Relaxed structures: Pnma Ca2Sn(001) on Pca21 HfO2(100)

2 cells of Ca2Sn(001) on 3 of HfO2(100), with [010] along [010]; the film is strained by −0.5% and −4.5% in the plane and +1.7% along its normal. The learned potential PET-MAD placed the film on the substrate, for up to three pairs of terminations. DFT then relaxed up to 6 Å on each side of the interface, with the rest of the substrate held and the rest of the film rigid, and the same atoms of each slab alone.

The interface (40 Ca, 42 Hf, 84 O and 20 Sn atoms), relaxed in r2SCAN+rVV10:
186
Lattice="5.0147 0 0 0 15.1113 0 0 0 56" pbc="T T F"
O 0.015 3.817 7.011
O 0.015 8.854 7.011
O 0.015 13.891 7.011
O 2.463 1.127 7.197
O 2.463 6.164 7.197
O 2.463 11.201 7.197
Hf 1.203 2.534 7.946
Hf 1.203 7.571 7.946
Hf 1.203 12.608 7.946
Hf 3.792 4.989 8.127
Hf 3.792 10.026 8.127
Hf 3.792 15.063 8.127
O 2.72 3.434 8.814
O 2.72 8.472 8.814
O 2.72 13.509 8.814
O 0.083 1.286 9.063
O 0.083 6.323 9.063
O 0.083 11.36 9.063
O 0.11 3.794 9.601
O 0.11 8.831 9.601
O 0.11 13.868 9.601
O 2.738 0.844 9.94
O 2.738 5.881 9.94
O 2.738 10.919 9.94
Hf 3.818 2.518 10.536
Hf 3.818 7.554 10.536
Hf 3.818 12.592 10.536
Hf 1.179 5.009 10.861
Hf 1.179 10.046 10.861
Hf 1.179 15.083 10.861
O 2.18 3.27 11.433
O 2.18 8.307 11.433
O 2.18 13.344 11.433
O 4.831 1.26 11.853
O 4.831 6.297 11.853
O 4.831 11.334 11.853
O 4.823 3.772 12.16
O 4.823 8.809 12.16
O 4.823 13.846 12.16
O 2.146 0.694 12.648
O 2.146 5.731 12.648
O 2.146 10.768 12.648
Hf 1.165 2.521 13.166
Hf 1.165 7.559 13.166
Hf 1.165 12.596 13.166
Hf 3.849 0.003 13.507
Hf 3.849 5.04 13.507
Hf 3.849 10.077 13.507
O 2.869 3.213 14.025
O 2.869 8.25 14.025
O 2.869 13.287 14.025
O 0.203 1.261 14.563
O 0.203 6.298 14.563
O 0.203 11.335 14.563
O 0.203 3.779 14.722
O 0.203 8.816 14.722
O 0.203 13.854 14.722
O 2.869 0.694 15.259
O 2.869 5.731 15.259
O 2.869 10.768 15.259
Hf 3.849 2.521 15.777
Hf 3.849 7.559 15.777
Hf 3.849 12.596 15.777
Hf 1.165 0.003 16.119
Hf 1.165 5.04 16.119
Hf 1.165 10.077 16.119
O 2.146 3.213 16.637
O 2.146 8.25 16.637
O 2.146 13.287 16.637
O 4.812 1.261 17.174
O 4.812 6.298 17.174
O 4.812 11.335 17.174
O 4.812 3.779 17.333
O 4.812 8.816 17.333
O 4.812 13.854 17.333
O 2.146 0.694 17.87
O 2.146 5.731 17.87
O 2.146 10.768 17.87
Hf 1.165 2.521 18.389
Hf 1.165 7.559 18.389
Hf 1.165 12.596 18.389
Hf 3.849 0.003 18.73
Hf 3.849 5.04 18.73
Hf 3.849 10.077 18.73
O 2.869 3.213 19.248
O 2.869 8.25 19.248
O 2.869 13.287 19.248
O 0.204 1.247 19.739
O 0.202 6.281 19.743
O 0.173 11.331 19.751
O 0.218 3.764 19.958
O 0.173 13.854 20.005
O 0.222 8.802 20.062
O 2.79 10.858 20.429
O 2.848 0.715 20.503
O 2.808 5.804 20.453
Hf 3.922 2.433 20.983
Hf 3.864 7.545 21.033
Hf 3.818 12.56 21.041
Hf 1.126 5.072 21.296
Hf 1.201 10.097 21.401
Hf 1.217 14.997 21.379
O 2.126 13.254 21.891
O 2.413 3.438 21.993
O 2.571 8.669 21.989
O 4.935 1.178 22.316
O 4.697 6.146 22.272
O 4.758 11.246 22.325
O 4.981 3.649 22.535
O 4.862 13.849 22.762
O 0.029 8.578 22.888
O 2.048 5.98 23.065
O 2.304 0.755 23.201
O 2.102 10.909 23.164
Hf 3.534 4.726 23.482
Hf 1.21 2.382 23.628
Hf 3.582 9.734 23.738
Hf 1.058 12.495 23.787
Hf 0.897 7.177 24.183
Hf 3.902 15.043 24.15
O 2.827 13.337 24.398
O 2.285 8.603 24.742
O 2.385 3.596 24.754
O 4.552 5.658 24.815
O 4.863 1.748 24.898
O 4.763 10.894 24.931
Ca 3.513 12.304 26.269
Ca 3.293 4.884 26.634
Sn 0.832 14.121 26.56
Ca 0.942 9.81 26.693
Ca 0.69 2.111 27.026
Sn 0.825 6.758 27.216
Ca 3.253 14.841 28.539
Ca 3.365 7.701 28.677
Sn 3.33 10.728 28.917
Sn 3.245 2.807 29.01
Ca 0.799 12.532 29.71
Ca 0.77 4.993 29.769
Ca 0.824 8.827 30.842
Ca 0.781 1.258 30.911
Sn 3.302 6.797 31.669
Sn 3.302 14.352 31.669
Ca 3.304 3.608 32.044
Ca 3.304 11.163 32.044
Ca 0.795 6.122 33.415
Ca 0.795 13.678 33.415
Sn 0.796 2.926 33.789
Sn 0.796 10.481 33.789
Ca 3.303 0.912 34.567
Ca 3.303 8.468 34.567
Ca 3.306 4.693 35.733
Ca 3.306 12.249 35.733
Sn 0.797 6.706 36.513
Sn 0.797 14.262 36.513
Ca 0.796 2.34 36.887
Ca 0.796 9.895 36.887
Ca 3.305 7.382 38.263
Ca 3.305 14.937 38.263
Sn 3.304 3.02 38.634
Sn 3.304 10.576 38.634
Ca 0.797 5.035 39.416
Ca 0.797 12.591 39.416
Ca 0.794 1.257 40.579
Ca 0.794 8.813 40.579
Sn 3.302 6.797 41.359
Sn 3.302 14.352 41.359
Ca 3.304 3.608 41.733
Ca 3.304 11.163 41.733
Ca 0.795 6.122 43.105
Ca 0.795 13.678 43.105
Sn 0.796 2.926 43.479
Sn 0.796 10.481 43.479
Ca 3.305 0.932 44.3
Ca 3.305 8.487 44.3
Ca 3.306 4.713 45.404
Ca 3.306 12.268 45.404
Sn 0.795 6.695 46.24
Sn 0.795 14.251 46.24
Ca 0.795 2.272 46.568
Ca 0.795 9.828 46.568
Ca 3.3 7.544 48.035
Ca 3.3 15.099 48.035
Sn 3.301 3.121 48.197
Sn 3.301 10.676 48.197
Ca 0.796 4.73 48.894
Ca 0.796 12.285 48.894

The strained slab of Pnma Ca2Sn(001) alone (40 Ca and 20 Sn atoms), relaxed in r2SCAN+rVV10:
60
Lattice="5.0147 0 0 0 15.1113 0 0 0 35.84" pbc="T T F"
Ca 3.286 4.942 6.61
Ca 3.286 12.498 6.61
Sn 0.779 6.558 7.258
Sn 0.779 14.114 7.258
Ca 0.779 2.147 7.491
Ca 0.779 9.703 7.491
Ca 3.287 7.388 8.944
Ca 3.287 14.943 8.944
Sn 3.286 2.977 9.25
Sn 3.286 10.533 9.25
Ca 0.78 4.961 10.085
Ca 0.78 12.517 10.085
Ca 0.779 1.176 11.234
Ca 0.779 8.731 11.234
Sn 3.286 6.728 12.015
Sn 3.286 14.284 12.015
Ca 3.287 3.539 12.389
Ca 3.287 11.095 12.389
Ca 0.778 6.053 13.761
Ca 0.778 13.609 13.761
Sn 0.779 2.857 14.135
Sn 0.779 10.413 14.135
Ca 3.286 0.844 14.913
Ca 3.286 8.399 14.913
Ca 3.29 4.625 16.079
Ca 3.29 12.18 16.079
Sn 0.781 6.638 16.859
Sn 0.781 14.193 16.859
Ca 0.78 2.271 17.233
Ca 0.78 9.827 17.233
Ca 3.288 7.313 18.608
Ca 3.288 14.869 18.608
Sn 3.288 2.952 18.98
Sn 3.288 10.508 18.98
Ca 0.781 4.967 19.762
Ca 0.781 12.523 19.762
Ca 0.777 1.189 20.925
Ca 0.777 8.744 20.925
Sn 3.286 6.728 21.705
Sn 3.286 14.284 21.705
Ca 3.287 3.539 22.079
Ca 3.287 11.095 22.079
Ca 0.778 6.053 23.451
Ca 0.778 13.609 23.451
Sn 0.779 2.857 23.825
Sn 0.779 10.413 23.825
Ca 3.289 0.863 24.646
Ca 3.289 8.419 24.646
Ca 3.289 4.644 25.75
Ca 3.289 12.2 25.75
Sn 0.778 6.627 26.586
Sn 0.778 14.183 26.586
Ca 0.779 2.204 26.914
Ca 0.779 9.759 26.914
Ca 3.284 7.475 28.381
Ca 3.284 15.031 28.381
Sn 3.285 3.052 28.543
Sn 3.285 10.608 28.543
Ca 0.78 4.661 29.239
Ca 0.78 12.217 29.239
